Relaxed structures from a DFT study of these cases:
- HCOOH adsorbed on bare TiN(100)
- the reaction HCOOH → O2CH* + H* (by O-H scission, with the H going to the surface's N) on bare TiN(100)
- the reaction HCOOH → CHO2* + H* (by C-H scission, on the surface's metal atoms) on bare TiN(100)

They can include metastable forms and reference structures, such as a clean host or a free molecule. Learned potentials proposed many of the starting structures, and made any amorphous part.

A slab (CH2N52O2Ti52), relaxed in r2SCAN+rVV10 with the first 52 atoms held:
109
Lattice="10.77 0 0 0 10.77 0 0 0 25" pbc="T T F"
N 0 0 6
Ti 2.071 0.414 6
N 4.142 0.828 6
Ti 6.214 1.243 6
N 8.285 1.657 6
Ti 10.356 2.071 6
N 1.657 2.485 6
Ti 3.728 2.9 6
N 5.799 3.314 6
Ti 7.87 3.728 6
N 9.942 4.142 6
Ti 1.243 4.557 6
N 3.314 4.971 6
Ti 5.385 5.385 6
N 7.456 5.799 6
Ti 9.527 6.214 6
N 0.828 6.628 6
Ti 2.9 7.042 6
N 4.971 7.456 6
Ti 7.042 7.87 6
N 9.113 8.285 6
Ti 0.414 8.699 6
N 2.485 9.113 6
Ti 4.557 9.527 6
N 6.628 9.942 6
Ti 8.699 10.356 6
Ti 0 0 8.112
N 2.071 0.414 8.112
Ti 4.142 0.828 8.112
N 6.214 1.243 8.112
Ti 8.285 1.657 8.112
N 10.356 2.071 8.112
Ti 1.657 2.485 8.112
N 3.728 2.9 8.112
Ti 5.799 3.314 8.112
N 7.87 3.728 8.112
Ti 9.942 4.142 8.112
N 1.243 4.557 8.112
Ti 3.314 4.971 8.112
N 5.385 5.385 8.112
Ti 7.456 5.799 8.112
N 9.527 6.214 8.112
Ti 0.828 6.628 8.112
N 2.9 7.042 8.112
Ti 4.971 7.456 8.112
N 7.042 7.87 8.112
Ti 9.113 8.285 8.112
N 0.414 8.699 8.112
Ti 2.485 9.113 8.112
N 4.557 9.527 8.112
Ti 6.628 9.942 8.112
N 8.699 10.356 8.112
N 0.003 0 10.241
Ti 2.075 0.395 10.237
N 4.141 0.827 10.241
Ti 6.212 1.242 10.224
N 8.284 1.657 10.238
Ti 10.357 2.07 10.227
N 1.658 2.483 10.241
Ti 3.728 2.896 10.221
N 5.798 3.313 10.238
Ti 7.868 3.728 10.223
N 9.942 4.142 10.239
Ti 1.245 4.562 10.223
N 3.314 4.974 10.24
Ti 5.384 5.382 10.224
N 7.456 5.799 10.239
Ti 9.528 6.217 10.227
N 0.829 6.628 10.242
Ti 2.894 7.061 10.237
N 4.969 7.456 10.241
Ti 7.04 7.87 10.223
N 9.116 8.286 10.24
N 2.486 9.113 10.249
Ti 4.537 9.524 10.23
N 6.624 9.941 10.24
Ti 8.705 10.355 10.223
Ti 0.433 8.701 10.263
Ti 10.764 0.037 12.233
Ti 4.144 0.837 12.236
Ti 8.275 1.657 12.234
Ti 1.662 2.494 12.234
Ti 5.799 3.313 12.234
Ti 9.936 4.134 12.234
Ti 3.322 4.969 12.233
Ti 7.456 5.792 12.234
Ti 0.831 6.59 12.234
Ti 4.98 7.451 12.237
Ti 9.072 8.279 12.229
Ti 6.621 9.947 12.231
Ti 2.531 9.12 12.342
N 2.068 0.433 12.378
N 6.214 1.245 12.39
N 10.353 2.072 12.393
N 3.73 2.901 12.389
N 7.869 3.727 12.39
N 1.242 4.555 12.393
N 5.386 5.381 12.389
N 9.524 6.21 12.389
N 2.904 7.025 12.379
N 7.041 7.869 12.393
N 0.398 8.696 12.44
N 4.574 9.532 12.366
N 8.696 10.357 12.387
H 0.413 8.694 13.943
O 2.633 9.146 14.519
O 0.491 8.705 15.024
C 1.724 8.958 15.328
H 1.921 8.997 16.405

A slab (CH2N52O2Ti52), relaxed in r2SCAN+rVV10 with the first 52 atoms held:
109
Lattice="10.77 0 0 0 10.77 0 0 0 25" pbc="T T F"
N 0 0 6
Ti 2.071 0.414 6
N 4.142 0.828 6
Ti 6.214 1.243 6
N 8.285 1.657 6
Ti 10.356 2.071 6
N 1.657 2.485 6
Ti 3.728 2.9 6
N 5.799 3.314 6
Ti 7.87 3.728 6
N 9.942 4.142 6
Ti 1.243 4.557 6
N 3.314 4.971 6
Ti 5.385 5.385 6
N 7.456 5.799 6
Ti 9.527 6.214 6
N 0.828 6.628 6
Ti 2.9 7.042 6
N 4.971 7.456 6
Ti 7.042 7.87 6
N 9.113 8.285 6
Ti 0.414 8.699 6
N 2.485 9.113 6
Ti 4.557 9.527 6
N 6.628 9.942 6
Ti 8.699 10.356 6
Ti 0 0 8.112
N 2.071 0.414 8.112
Ti 4.142 0.828 8.112
N 6.214 1.243 8.112
Ti 8.285 1.657 8.112
N 10.356 2.071 8.112
Ti 1.657 2.485 8.112
N 3.728 2.9 8.112
Ti 5.799 3.314 8.112
N 7.87 3.728 8.112
Ti 9.942 4.142 8.112
N 1.243 4.557 8.112
Ti 3.314 4.971 8.112
N 5.385 5.385 8.112
Ti 7.456 5.799 8.112
N 9.527 6.214 8.112
Ti 0.828 6.628 8.112
N 2.9 7.042 8.112
Ti 4.971 7.456 8.112
N 7.042 7.87 8.112
Ti 9.113 8.285 8.112
N 0.414 8.699 8.112
Ti 2.485 9.113 8.112
N 4.557 9.527 8.112
Ti 6.628 9.942 8.112
N 8.699 10.356 8.112
N 0 -0.001 10.241
Ti 2.069 0.429 10.222
N 4.143 0.828 10.236
Ti 6.212 1.24 10.214
N 8.29 1.661 10.237
Ti 10.373 2.095 10.236
Ti 3.7 2.897 10.223
N 5.798 3.314 10.236
Ti 7.889 3.734 10.231
Ti 1.242 4.548 10.176
N 3.306 4.966 10.24
Ti 5.373 5.384 10.23
N 7.452 5.8 10.238
Ti 9.538 6.197 10.227
N 0.83 6.618 10.242
Ti 2.895 7.031 10.233
N 4.969 7.456 10.235
Ti 7.042 7.873 10.216
N 9.114 8.282 10.236
Ti 0.418 8.688 10.23
N 2.486 9.115 10.235
Ti 4.558 9.526 10.215
N 6.628 9.942 10.233
Ti 8.698 10.36 10.214
N 1.655 2.49 10.286
N 9.951 4.146 10.255
Ti 4.172 0.826 12.229
Ti 8.276 1.637 12.225
Ti 5.825 3.306 12.225
Ti 3.401 4.988 12.236
Ti 7.432 5.814 12.234
Ti 0.822 6.714 12.238
Ti 4.971 7.473 12.23
Ti 9.097 8.286 12.227
Ti 2.494 9.131 12.229
Ti 6.629 9.94 12.228
Ti 10.751 10.746 12.234
N 10.341 2.052 12.339
N 3.754 2.899 12.338
Ti 9.823 4.15 12.312
N 2.078 0.402 12.41
N 6.215 1.235 12.384
Ti 1.692 2.353 12.405
N 7.859 3.724 12.412
N 5.385 5.388 12.4
N 9.517 6.232 12.358
N 2.903 7.047 12.394
N 7.038 7.876 12.386
N 0.409 8.7 12.4
N 4.564 9.527 12.382
N 8.693 10.354 12.386
N 1.253 4.616 12.664
C 1.145 4.211 14.072
O 1.581 2.971 14.295
O 10.416 4.249 14.387
H 1.57 4.962 14.766
H 10.283 3.425 14.875

A slab (CH2N52O2Ti52), relaxed in r2SCAN+rVV10 with the first 52 atoms held:
109
Lattice="10.77 0 0 0 10.77 0 0 0 25" pbc="T T F"
N 0 0 6
Ti 2.071 0.414 6
N 4.142 0.828 6
Ti 6.214 1.243 6
N 8.285 1.657 6
Ti 10.356 2.071 6
N 1.657 2.485 6
Ti 3.728 2.9 6
N 5.799 3.314 6
Ti 7.87 3.728 6
N 9.942 4.142 6
Ti 1.243 4.557 6
N 3.314 4.971 6
Ti 5.385 5.385 6
N 7.456 5.799 6
Ti 9.527 6.214 6
N 0.828 6.628 6
Ti 2.9 7.042 6
N 4.971 7.456 6
Ti 7.042 7.87 6
N 9.113 8.285 6
Ti 0.414 8.699 6
N 2.485 9.113 6
Ti 4.557 9.527 6
N 6.628 9.942 6
Ti 8.699 10.356 6
Ti 0 0 8.112
N 2.071 0.414 8.112
Ti 4.142 0.828 8.112
N 6.214 1.243 8.112
Ti 8.285 1.657 8.112
N 10.356 2.071 8.112
Ti 1.657 2.485 8.112
N 3.728 2.9 8.112
Ti 5.799 3.314 8.112
N 7.87 3.728 8.112
Ti 9.942 4.142 8.112
N 1.243 4.557 8.112
Ti 3.314 4.971 8.112
N 5.385 5.385 8.112
Ti 7.456 5.799 8.112
N 9.527 6.214 8.112
Ti 0.828 6.628 8.112
N 2.9 7.042 8.112
Ti 4.971 7.456 8.112
N 7.042 7.87 8.112
Ti 9.113 8.285 8.112
N 0.414 8.699 8.112
Ti 2.485 9.113 8.112
N 4.557 9.527 8.112
Ti 6.628 9.942 8.112
N 8.699 10.356 8.112
Ti 2.052 0.411 10.232
N 4.137 0.829 10.235
Ti 6.219 1.243 10.227
N 8.286 1.657 10.235
Ti 10.357 2.046 10.236
N 1.654 2.482 10.24
Ti 3.725 2.901 10.218
N 5.798 3.316 10.236
Ti 7.873 3.73 10.228
N 9.943 4.143 10.236
Ti 1.243 4.55 10.214
N 3.313 4.97 10.234
Ti 5.383 5.387 10.218
N 7.457 5.803 10.241
Ti 9.525 6.233 10.229
N 0.829 6.629 10.235
Ti 2.899 7.036 10.215
N 4.975 7.457 10.236
Ti 7.063 7.882 10.236
Ti 0.39 8.712 10.224
N 2.483 9.11 10.235
Ti 4.562 9.528 10.224
N 6.631 9.945 10.236
Ti 8.707 10.352 10.214
N 9.112 8.29 10.271
N 10.766 10.767 10.27
Ti 4.114 0.841 12.229
Ti 8.271 1.769 12.218
Ti 1.652 2.499 12.237
Ti 5.779 3.319 12.231
Ti 9.952 4.17 12.229
Ti 3.314 4.968 12.23
Ti 7.446 5.784 12.239
Ti 0.855 6.617 12.223
Ti 4.967 7.436 12.23
Ti 2.515 9.097 12.225
Ti 6.515 9.93 12.219
N 0.446 8.676 12.303
N 2.083 0.415 12.4
N 6.208 1.248 12.387
N 10.35 2.078 12.384
N 3.726 2.904 12.387
N 7.863 3.742 12.403
N 1.249 4.553 12.384
N 5.38 5.385 12.388
N 9.538 6.203 12.4
N 2.904 7.032 12.385
N 7.034 7.874 12.384
Ti 9.144 8.183 12.361
N 4.547 9.522 12.402
N 8.651 10.389 12.441
Ti 0.106 10.765 12.36
H 8.663 10.379 13.463
O 9.399 8.527 14.46
O 10.657 10.406 14.457
C 10.105 9.415 15.008
H 10.241 9.325 16.099

A slab (CH2N52O2Ti52), relaxed in r2SCAN+rVV10 with the first 52 atoms held:
109
Lattice="10.77 0 0 0 10.77 0 0 0 25" pbc="T T F"
N 0 0 6
Ti 2.071 0.414 6
N 4.142 0.828 6
Ti 6.214 1.243 6
N 8.285 1.657 6
Ti 10.356 2.071 6
N 1.657 2.485 6
Ti 3.728 2.9 6
N 5.799 3.314 6
Ti 7.87 3.728 6
N 9.942 4.142 6
Ti 1.243 4.557 6
N 3.314 4.971 6
Ti 5.385 5.385 6
N 7.456 5.799 6
Ti 9.527 6.214 6
N 0.828 6.628 6
Ti 2.9 7.042 6
N 4.971 7.456 6
Ti 7.042 7.87 6
N 9.113 8.285 6
Ti 0.414 8.699 6
N 2.485 9.113 6
Ti 4.557 9.527 6
N 6.628 9.942 6
Ti 8.699 10.356 6
Ti 0 0 8.112
N 2.071 0.414 8.112
Ti 4.142 0.828 8.112
N 6.214 1.243 8.112
Ti 8.285 1.657 8.112
N 10.356 2.071 8.112
Ti 1.657 2.485 8.112
N 3.728 2.9 8.112
Ti 5.799 3.314 8.112
N 7.87 3.728 8.112
Ti 9.942 4.142 8.112
N 1.243 4.557 8.112
Ti 3.314 4.971 8.112
N 5.385 5.385 8.112
Ti 7.456 5.799 8.112
N 9.527 6.214 8.112
Ti 0.828 6.628 8.112
N 2.9 7.042 8.112
Ti 4.971 7.456 8.112
N 7.042 7.87 8.112
Ti 9.113 8.285 8.112
N 0.414 8.699 8.112
Ti 2.485 9.113 8.112
N 4.557 9.527 8.112
Ti 6.628 9.942 8.112
N 8.699 10.356 8.112
N 10.768 0 10.241
Ti 2.078 0.413 10.223
N 4.146 0.827 10.244
Ti 6.216 1.225 10.238
N 8.286 1.654 10.242
Ti 10.357 2.07 10.224
N 1.658 2.485 10.24
Ti 3.73 2.898 10.226
N 5.801 3.31 10.241
Ti 7.87 3.726 10.219
N 9.94 4.145 10.242
Ti 1.242 4.558 10.226
N 3.313 4.972 10.24
Ti 5.384 5.387 10.223
N 7.454 5.802 10.24
Ti 9.524 6.225 10.237
N 0.826 6.63 10.243
Ti 2.895 7.045 10.224
N 4.972 7.458 10.242
Ti 7.048 7.888 10.235
N 9.112 8.285 10.236
Ti 0.4 8.698 10.235
N 2.486 9.113 10.244
Ti 4.576 9.531 10.236
N 6.628 9.941 10.248
Ti 8.684 10.343 10.235
Ti 0.005 0.005 12.23
Ti 4.145 0.826 12.241
Ti 8.288 1.664 12.232
Ti 1.658 2.487 12.234
Ti 5.799 3.311 12.234
Ti 9.941 4.145 12.236
Ti 3.314 4.97 12.234
Ti 7.452 5.792 12.229
Ti 0.83 6.629 12.237
Ti 4.965 7.452 12.232
Ti 2.486 9.114 12.237
N 7.031 7.845 12.346
Ti 9.108 8.287 12.274
Ti 6.632 9.94 12.334
N 8.719 10.376 12.347
N 2.073 0.417 12.391
N 6.213 1.253 12.39
N 10.359 2.075 12.392
N 3.728 2.901 12.392
N 7.87 3.728 12.391
N 1.243 4.557 12.393
N 5.382 5.382 12.391
N 9.525 6.209 12.406
N 2.897 7.04 12.393
N 0.418 8.703 12.405
N 4.545 9.523 12.391
O 6.883 9.768 14.506
O 8.759 8.518 14.585
H 9.341 8.122 15.246
C 7.73 9.198 15.168
H 7.738 9.184 16.26

A slab (CH2N52O2Ti52), relaxed in r2SCAN+rVV10 with the first 52 atoms held:
109
Lattice="10.77 0 0 0 10.77 0 0 0 25" pbc="T T F"
N 0 0 6
Ti 2.071 0.414 6
N 4.142 0.828 6
Ti 6.214 1.243 6
N 8.285 1.657 6
Ti 10.356 2.071 6
N 1.657 2.485 6
Ti 3.728 2.9 6
N 5.799 3.314 6
Ti 7.87 3.728 6
N 9.942 4.142 6
Ti 1.243 4.557 6
N 3.314 4.971 6
Ti 5.385 5.385 6
N 7.456 5.799 6
Ti 9.527 6.214 6
N 0.828 6.628 6
Ti 2.9 7.042 6
N 4.971 7.456 6
Ti 7.042 7.87 6
N 9.113 8.285 6
Ti 0.414 8.699 6
N 2.485 9.113 6
Ti 4.557 9.527 6
N 6.628 9.942 6
Ti 8.699 10.356 6
Ti 0 0 8.112
N 2.071 0.414 8.112
Ti 4.142 0.828 8.112
N 6.214 1.243 8.112
Ti 8.285 1.657 8.112
N 10.356 2.071 8.112
Ti 1.657 2.485 8.112
N 3.728 2.9 8.112
Ti 5.799 3.314 8.112
N 7.87 3.728 8.112
Ti 9.942 4.142 8.112
N 1.243 4.557 8.112
Ti 3.314 4.971 8.112
N 5.385 5.385 8.112
Ti 7.456 5.799 8.112
N 9.527 6.214 8.112
Ti 0.828 6.628 8.112
N 2.9 7.042 8.112
Ti 4.971 7.456 8.112
N 7.042 7.87 8.112
Ti 9.113 8.285 8.112
N 0.414 8.699 8.112
Ti 2.485 9.113 8.112
N 4.557 9.527 8.112
Ti 6.628 9.942 8.112
N 8.699 10.356 8.112
N 0.002 -0.001 10.223
Ti 2.068 0.415 10.22
N 4.145 0.831 10.233
Ti 6.231 1.24 10.23
Ti 10.346 2.061 10.244
N 1.655 2.488 10.236
Ti 3.728 2.904 10.215
N 5.799 3.313 10.237
Ti 7.871 3.716 10.239
N 9.94 4.143 10.24
Ti 1.243 4.559 10.217
N 3.312 4.971 10.234
Ti 5.381 5.385 10.214
N 7.454 5.795 10.24
Ti 9.522 6.222 10.22
N 0.824 6.629 10.241
Ti 2.894 7.039 10.215
N 4.973 7.456 10.235
Ti 7.062 7.881 10.226
Ti 0.387 8.698 10.235
N 2.485 9.112 10.237
Ti 4.57 9.529 10.233
N 6.635 9.943 10.242
Ti 8.706 10.35 10.199
N 8.287 1.652 10.259
N 9.109 8.284 10.295
Ti 0.12 0.026 12.218
Ti 4.119 0.838 12.227
Ti 1.663 2.508 12.23
Ti 5.777 3.315 12.232
Ti 9.95 4.158 12.236
Ti 3.312 4.972 12.23
Ti 7.434 5.768 12.235
Ti 0.847 6.631 12.236
Ti 4.964 7.438 12.226
Ti 2.518 9.102 12.229
Ti 6.52 9.935 12.241
Ti 8.255 1.754 12.284
N 7.015 7.855 12.342
N 0.431 8.698 12.348
N 2.087 0.423 12.402
N 6.199 1.244 12.359
N 10.359 2.077 12.388
N 3.725 2.907 12.386
N 7.858 3.737 12.421
N 1.247 4.557 12.386
N 5.373 5.382 12.384
N 9.527 6.206 12.417
N 2.896 7.037 12.387
Ti 9.099 8.153 12.408
N 4.551 9.522 12.408
N 8.728 10.387 12.44
C 9.04 10.226 13.845
H 10.1 10.595 14.112
O 8.897 8.973 14.261
O 8.185 0.448 14.496
H 8.412 0.487 15.434

A slab (CH2N52O2Ti52), relaxed in r2SCAN+rVV10 with the first 52 atoms held:
109
Lattice="10.77 0 0 0 10.77 0 0 0 25" pbc="T T F"
N 0 0 6
Ti 2.071 0.414 6
N 4.142 0.828 6
Ti 6.214 1.243 6
N 8.285 1.657 6
Ti 10.356 2.071 6
N 1.657 2.485 6
Ti 3.728 2.9 6
N 5.799 3.314 6
Ti 7.87 3.728 6
N 9.942 4.142 6
Ti 1.243 4.557 6
N 3.314 4.971 6
Ti 5.385 5.385 6
N 7.456 5.799 6
Ti 9.527 6.214 6
N 0.828 6.628 6
Ti 2.9 7.042 6
N 4.971 7.456 6
Ti 7.042 7.87 6
N 9.113 8.285 6
Ti 0.414 8.699 6
N 2.485 9.113 6
Ti 4.557 9.527 6
N 6.628 9.942 6
Ti 8.699 10.356 6
Ti 0 0 8.112
N 2.071 0.414 8.112
Ti 4.142 0.828 8.112
N 6.214 1.243 8.112
Ti 8.285 1.657 8.112
N 10.356 2.071 8.112
Ti 1.657 2.485 8.112
N 3.728 2.9 8.112
Ti 5.799 3.314 8.112
N 7.87 3.728 8.112
Ti 9.942 4.142 8.112
N 1.243 4.557 8.112
Ti 3.314 4.971 8.112
N 5.385 5.385 8.112
Ti 7.456 5.799 8.112
N 9.527 6.214 8.112
Ti 0.828 6.628 8.112
N 2.9 7.042 8.112
Ti 4.971 7.456 8.112
N 7.042 7.87 8.112
Ti 9.113 8.285 8.112
N 0.414 8.699 8.112
Ti 2.485 9.113 8.112
N 4.557 9.527 8.112
Ti 6.628 9.942 8.112
N 8.699 10.356 8.112
N -0.001 0 10.24
Ti 2.071 0.415 10.227
N 4.143 0.83 10.24
Ti 6.214 1.246 10.224
N 8.284 1.659 10.241
Ti 10.356 2.071 10.227
N 1.656 2.487 10.24
Ti 3.727 2.901 10.226
N 5.799 3.315 10.242
Ti 7.868 3.744 10.231
N 9.94 4.143 10.242
Ti 1.24 4.558 10.222
N 3.317 4.972 10.243
Ti 5.404 5.388 10.238
N 7.456 5.798 10.246
Ti 9.509 6.21 10.237
N 0.825 6.627 10.242
Ti 2.902 7.041 10.222
N 4.972 7.457 10.242
Ti 7.045 7.855 10.239
N 9.113 8.283 10.242
Ti 0.416 8.698 10.226
N 2.486 9.112 10.24
Ti 4.557 9.529 10.225
N 6.629 9.939 10.242
Ti 8.699 10.353 10.222
Ti 0 0.002 12.235
Ti 4.142 0.829 12.235
Ti 8.285 1.657 12.233
Ti 1.657 2.486 12.235
Ti 5.798 3.311 12.237
Ti 9.943 4.141 12.237
Ti 3.313 4.972 12.235
Ti 0.83 6.628 12.235
Ti 4.961 7.459 12.233
Ti 9.121 8.289 12.233
Ti 2.483 9.115 12.235
Ti 6.628 9.948 12.233
Ti 7.459 5.782 12.327
N 2.071 0.415 12.393
N 6.213 1.242 12.392
N 10.357 2.071 12.392
N 3.727 2.9 12.392
N 7.874 3.714 12.372
N 1.243 4.557 12.392
N 5.37 5.384 12.382
N 9.541 6.218 12.382
N 2.899 7.044 12.39
N 7.039 7.881 12.394
N 0.415 8.701 12.391
N 4.556 9.529 12.394
N 8.7 10.356 12.393
O 7.463 5.733 14.527
H 7.066 7.702 14.915
C 7.266 6.686 15.265
O 7.273 6.583 16.591
H 7.456 5.656 16.81

A slab (CH2N52O2Ti52), relaxed in r2SCAN+rVV10 with the first 52 atoms held:
109
Lattice="10.77 0 0 0 10.77 0 0 0 25" pbc="T T F"
N 0 0 6
Ti 2.071 0.414 6
N 4.142 0.828 6
Ti 6.214 1.243 6
N 8.285 1.657 6
Ti 10.356 2.071 6
N 1.657 2.485 6
Ti 3.728 2.9 6
N 5.799 3.314 6
Ti 7.87 3.728 6
N 9.942 4.142 6
Ti 1.243 4.557 6
N 3.314 4.971 6
Ti 5.385 5.385 6
N 7.456 5.799 6
Ti 9.527 6.214 6
N 0.828 6.628 6
Ti 2.9 7.042 6
N 4.971 7.456 6
Ti 7.042 7.87 6
N 9.113 8.285 6
Ti 0.414 8.699 6
N 2.485 9.113 6
Ti 4.557 9.527 6
N 6.628 9.942 6
Ti 8.699 10.356 6
Ti 0 0 8.112
N 2.071 0.414 8.112
Ti 4.142 0.828 8.112
N 6.214 1.243 8.112
Ti 8.285 1.657 8.112
N 10.356 2.071 8.112
Ti 1.657 2.485 8.112
N 3.728 2.9 8.112
Ti 5.799 3.314 8.112
N 7.87 3.728 8.112
Ti 9.942 4.142 8.112
N 1.243 4.557 8.112
Ti 3.314 4.971 8.112
N 5.385 5.385 8.112
Ti 7.456 5.799 8.112
N 9.527 6.214 8.112
Ti 0.828 6.628 8.112
N 2.9 7.042 8.112
Ti 4.971 7.456 8.112
N 7.042 7.87 8.112
Ti 9.113 8.285 8.112
N 0.414 8.699 8.112
Ti 2.485 9.113 8.112
N 4.557 9.527 8.112
Ti 6.628 9.942 8.112
N 8.699 10.356 8.112
N 0 -0.001 10.242
Ti 2.068 0.411 10.228
N 4.139 0.828 10.24
Ti 6.21 1.243 10.228
N 8.285 1.661 10.241
Ti 10.353 2.098 10.233
N 1.65 2.493 10.249
Ti 3.715 2.902 10.225
N 5.798 3.316 10.24
Ti 7.886 3.75 10.224
Ti 1.216 4.583 10.238
N 3.311 4.97 10.248
Ti 5.4 5.388 10.237
Ti 9.551 6.197 10.237
N 0.83 6.626 10.236
Ti 2.878 7.033 10.227
N 4.971 7.452 10.246
Ti 7.054 7.848 10.236
N 9.117 8.281 10.244
Ti 0.422 8.665 10.226
N 2.486 9.111 10.244
Ti 4.559 9.522 10.23
N 6.631 9.935 10.241
Ti 8.701 10.356 10.218
N 9.939 4.146 10.256
N 7.463 5.799 10.272
Ti 10.769 0.005 12.23
Ti 4.139 0.829 12.236
Ti 8.284 1.647 12.231
Ti 1.647 2.486 12.245
Ti 5.792 3.313 12.23
Ti 3.311 4.97 12.245
Ti 4.983 7.451 12.242
Ti 9.119 8.287 12.238
Ti 2.485 9.111 12.242
Ti 6.63 9.937 12.235
N 7.838 3.69 12.278
N 9.547 6.25 12.278
N 2.07 0.413 12.388
N 6.21 1.238 12.389
N 10.351 2.07 12.396
N 3.722 2.895 12.384
Ti 9.928 4.15 12.404
N 1.246 4.551 12.382
N 5.382 5.379 12.398
Ti 7.453 5.8 12.389
N 2.91 7.045 12.36
N 7.047 7.873 12.398
N 0.415 8.717 12.355
N 4.558 9.526 12.388
N 8.7 10.357 12.381
Ti 0.838 6.636 12.469
H 0.811 6.704 14.219
C 9.079 4.692 14.419
O 8.039 5.41 14.4
O 9.522 4.347 15.63
H 8.944 4.77 16.293
